Relaxed structures: Cmcm YSi(010) on Pnma FeB(210)

2 cells of YSi(010) on 1 of FeB(210), with [100] along [001]; the film is strained by +4.3% and −4.9% in the plane and +0.7% along its normal. The learned potential PET-MAD placed the film on the substrate, for up to three pairs of terminations. DFT then relaxed up to 6 Å on each side of the interface, with the rest of the substrate held and the rest of the film rigid, and the same atoms of each slab alone.

The interface (24 B, 24 Fe, 12 Si and 12 Y atoms), relaxed in r2SCAN+rVV10:
72
Lattice="4.0674 0 0 0 8.0003 0 0 0 40.32" pbc="T T F"
B 1.568 3.647 7.094
B 0.466 7.647 7.094
Fe 1.55 1.514 7.235
Fe 0.484 5.514 7.235
Fe 3.583 3.109 7.666
Fe 2.518 7.109 7.666
B 3.602 0.977 7.807
B 2.499 4.977 7.807
B 0.466 1.772 9.09
B 1.568 5.772 9.09
Fe 1.55 3.639 9.231
Fe 0.484 7.639 9.231
Fe 2.518 1.234 9.662
Fe 3.583 5.234 9.662
B 3.602 3.102 9.803
B 2.499 7.102 9.803
B 0.466 3.897 11.086
B 1.568 7.897 11.086
Fe 0.484 1.764 11.227
Fe 1.55 5.764 11.227
Fe 2.518 3.36 11.658
Fe 3.583 7.36 11.658
B 2.499 1.227 11.799
B 3.602 5.227 11.799
B 1.568 2.022 13.082
B 0.466 6.022 13.082
Fe 0.484 3.889 13.224
Fe 1.55 7.89 13.224
Fe 3.571 1.491 13.664
Fe 2.53 5.491 13.664
B 2.5 3.356 13.787
B 3.601 7.356 13.787
B 0.465 0.161 15.057
B 1.569 4.161 15.057
Fe 1.552 2.018 15.221
Fe 0.482 6.019 15.221
Fe 3.587 3.611 15.625
Fe 2.514 7.611 15.626
B 3.632 1.485 15.832
B 2.469 5.485 15.832
Fe 0.554 0.107 17.101
Fe 1.479 4.107 17.101
B 0.463 2.254 17.227
B 1.571 6.254 17.227
Fe 2.536 1.643 17.643
Fe 3.565 5.644 17.643
B 3.442 3.568 17.765
B 2.66 7.568 17.766
Y 1.042 3.203 19.736
Y 0.99 7.203 19.736
Si 3.019 1.216 20.518
Si 3.08 5.216 20.518
Si 3.049 3.203 22.067
Si 3.049 7.203 22.066
Y 1.008 1.209 22.754
Y 1.023 5.21 22.754
Y 3.049 3.202 25.053
Y 3.049 7.202 25.053
Si 1.015 1.2 25.757
Si 1.015 5.2 25.757
Si 1.016 3.201 27.336
Si 1.016 7.202 27.336
Y 3.05 1.202 28.041
Y 3.05 5.202 28.041
Y 1.018 3.201 30.334
Y 1.018 7.201 30.334
Si 3.05 1.202 31.066
Si 3.05 5.202 31.066
Si 3.051 3.201 32.606
Si 3.051 7.202 32.606
Y 1.018 1.205 33.263
Y 1.018 5.205 33.263

The strained slab of Cmcm YSi(010) alone (12 Si and 12 Y atoms), relaxed in r2SCAN+rVV10:
24
Lattice="4.0674 0 0 0 8.0003 0 0 0 26.88" pbc="T T F"
Y 1.015 3.195 6.741
Y 1.015 7.195 6.741
Si 3.049 1.195 7.326
Si 3.049 5.195 7.326
Si 3.049 3.195 8.968
Si 3.049 7.195 8.968
Y 1.015 1.194 9.648
Y 1.015 5.195 9.648
Y 3.049 3.195 11.946
Y 3.049 7.195 11.946
Si 1.015 1.193 12.65
Si 1.015 5.193 12.65
Si 1.015 3.194 14.229
Si 1.015 7.194 14.229
Y 3.049 1.194 14.934
Y 3.049 5.195 14.934
Y 1.017 3.193 17.227
Y 1.017 7.194 17.227
Si 3.05 1.194 17.959
Si 3.05 5.195 17.959
Si 3.05 3.194 19.499
Si 3.05 7.194 19.499
Y 1.018 1.198 20.156
Y 1.018 5.198 20.156
